Relaxed structures from a DFT study of a vacancy of P in GaP (F-43m)

They can include metastable forms, forms that only their symmetry keeps from distorting, and reference structures, such as a clean host or a free molecule. Many lattices were held, and may come from another functional. Learned potentials proposed many of the starting structures, and made any amorphous part.

A supercell with the defect (108 Ga and 107 P atoms, charge -1), relaxed in r2SCAN:
215
Lattice="0 0 16.3558 0 16.3559 0 -16.3559 0 0" pbc="T T T"
Ga -10.897 -0.001 0.001
Ga -2.703 2.649 0.004
Ga -13.627 2.71 0.005
Ga -5.427 5.436 0.001
Ga -0.01 5.437 0.01
Ga -10.92 5.463 0
Ga -13.655 8.194 0.001
Ga -8.163 8.166 0
Ga -2.716 8.193 0.009
Ga -5.456 10.919 0.004
Ga -0.021 10.98 0.005
Ga -8.184 13.63 0
Ga -2.827 14.015 0.374
Ga -16.253 15.967 0.388
P -4.138 1.346 1.341
P -14.944 12.284 1.341
P -14.949 1.34 1.388
P -9.541 1.373 1.363
P -12.269 4.089 1.367
P -6.815 4.092 1.359
P -1.363 4.056 1.363
P -15.006 6.815 1.363
P -9.541 6.815 1.363
P -4.076 6.815 1.363
P -12.267 9.537 1.359
P -6.813 9.54 1.366
P -1.363 9.574 1.362
P -9.541 12.257 1.363
P -4.132 12.291 1.384
P -12.25 14.993 1.363
P -6.832 14.993 1.363
Ga -16.248 14.009 2.346
Ga -2.828 15.982 2.34
Ga -8.184 -0.001 2.725
Ga -10.886 2.747 2.73
Ga -5.459 2.715 2.721
Ga -0.023 2.651 2.722
Ga -13.655 5.436 2.725
Ga -2.716 5.437 2.716
Ga -8.163 5.465 2.725
Ga -10.919 8.166 2.725
Ga -5.426 8.195 2.724
Ga -0.01 8.194 2.717
Ga -13.623 10.916 2.721
Ga -8.196 10.883 2.73
Ga -2.702 10.982 2.719
Ga -10.898 13.63 2.726
Ga -13.564 0.036 2.765
Ga -5.516 13.593 2.762
P -1.442 1.16 3.885
P -1.283 12.471 3.885
P -12.218 1.393 4.119
P -6.828 1.366 4.092
P -15.021 4.057 4.079
P -9.527 4.11 4.096
P -4.081 4.068 4.074
P -12.292 6.808 4.089
P -6.789 6.823 4.088
P -1.363 6.815 4.081
P -9.555 9.52 4.095
P -15.001 9.563 4.074
P -4.06 9.575 4.077
P -6.863 12.238 4.118
P -12.254 12.264 4.092
P -14.944 15.015 4.071
P -9.541 14.993 4.099
P -4.132 14.972 4.064
Ga -2.709 2.61 5.336
Ga -0.018 11.021 5.335
Ga -5.429 5.445 5.448
Ga -0.011 5.434 5.441
Ga -13.653 8.186 5.448
Ga -2.715 8.197 5.441
Ga -13.623 13.635 5.44
Ga -2.702 13.636 5.374
Ga -5.456 16.352 5.436
Ga -0.021 16.351 5.375
Ga -10.886 0.004 5.473
Ga -13.637 2.727 5.453
Ga -8.176 2.733 5.459
Ga -10.913 5.458 5.453
Ga -8.169 8.173 5.453
Ga -10.907 10.897 5.458
Ga -5.444 10.904 5.452
Ga -8.196 13.626 5.472
P -4.081 1.348 6.793
P -15.021 1.353 6.782
P -9.528 1.37 6.836
P -1.382 4.031 6.757
P -12.276 4.093 6.819
P -6.801 4.092 6.818
P -15.011 6.811 6.809
P -9.541 6.815 6.816
P -4.071 6.82 6.809
P -12.281 9.538 6.818
P -6.805 9.538 6.818
P -1.343 9.599 6.756
P -15.001 12.282 6.793
P -9.555 12.26 6.835
P -4.06 12.279 6.78
P -12.267 14.997 6.818
P -6.813 14.989 6.816
P -1.363 14.993 6.781
Ga -13.655 -0.001 8.162
Ga -8.163 0 8.19
Ga -10.914 2.727 8.184
Ga -5.429 2.722 8.169
Ga -0.01 2.715 8.16
Ga -2.715 5.429 8.155
Ga -13.643 5.455 8.18
Ga -8.174 5.452 8.177
Ga -10.908 8.179 8.177
Ga -5.439 8.176 8.18
Ga -0.012 8.201 8.154
Ga -13.653 10.908 8.17
Ga -8.169 10.903 8.183
Ga -2.715 10.915 8.159
Ga -10.919 13.631 8.19
Ga -5.426 13.631 8.16
Ga -0.01 13.639 8.162
Ga -2.716 16.347 8.162
P -12.293 1.363 9.535
P -6.79 1.363 9.548
P -1.363 1.355 9.541
P -15.01 4.083 9.537
P -9.541 4.09 9.541
P -4.071 4.083 9.545
P -12.273 6.815 9.541
P -6.808 6.815 9.541
P -1.362 6.815 9.541
P -15.011 9.547 9.545
P -9.541 9.54 9.54
P -4.071 9.547 9.536
P -12.292 12.267 9.548
P -6.789 12.268 9.533
P -1.363 12.275 9.54
P -15.006 14.993 9.541
P -9.541 14.992 9.541
P -4.076 14.993 9.541
Ga -10.92 0 10.893
Ga -5.427 -0.001 10.92
Ga -13.654 2.722 10.913
Ga -8.169 2.727 10.898
Ga -2.715 2.715 10.922
Ga -0.012 5.428 10.927
Ga -10.908 5.451 10.904
Ga -5.439 5.454 10.901
Ga -13.643 8.175 10.901
Ga -8.174 8.178 10.904
Ga -2.715 8.201 10.926
Ga -10.913 10.903 10.898
Ga -5.429 10.908 10.911
Ga -0.011 10.915 10.921
Ga -13.655 13.631 10.92
Ga -8.162 13.631 10.891
Ga -2.716 13.639 10.919
Ga -0.01 16.346 10.919
P -9.554 1.37 12.247
P -9.527 12.26 12.245
P -15.002 1.347 12.289
P -4.061 1.352 12.3
P -1.343 4.03 12.325
P -12.282 4.091 12.264
P -6.806 4.093 12.263
P -15.01 6.819 12.273
P -9.541 6.815 12.266
P -4.071 6.811 12.273
P -12.276 9.537 12.263
P -6.801 9.538 12.263
P -1.382 9.599 12.324
P -15.021 12.277 12.299
P -4.081 12.282 12.288
P -12.269 14.988 12.266
P -6.815 14.997 12.264
P -1.363 14.993 12.3
Ga -8.195 0.004 13.609
Ga -10.907 2.733 13.623
Ga -5.444 2.727 13.629
Ga -13.654 5.443 13.634
Ga -2.715 5.433 13.64
Ga -8.169 5.457 13.629
Ga -10.914 8.172 13.629
Ga -5.429 8.186 13.634
Ga -0.01 8.196 13.64
Ga -13.637 10.903 13.629
Ga -8.176 10.897 13.623
Ga -10.886 13.625 13.609
Ga -5.459 13.634 13.641
Ga -13.626 16.351 13.646
Ga -0.019 2.609 13.747
Ga -2.709 11.02 13.745
Ga -0.023 13.634 13.705
Ga -2.703 16.351 13.707
P -12.254 1.365 14.991
P -6.863 1.392 14.963
P -15.002 4.066 15.008
P -9.555 4.109 14.986
P -4.061 4.056 15.004
P -12.293 6.821 14.993
P -6.79 6.808 14.993
P -1.363 6.815 15
P -9.528 9.52 14.986
P -15.021 9.573 15.003
P -4.08 9.563 15.008
P -12.218 12.237 14.963
P -6.828 12.264 14.99
P -14.949 14.968 15.016
P -9.541 14.993 14.983
P -4.138 15.015 15.01
P -1.282 1.157 15.198
P -1.442 12.47 15.195
Ga -5.517 0.036 16.319
Ga -13.564 13.591 16.32
Ga -8.196 2.747 16.352
Ga -10.886 10.883 16.352
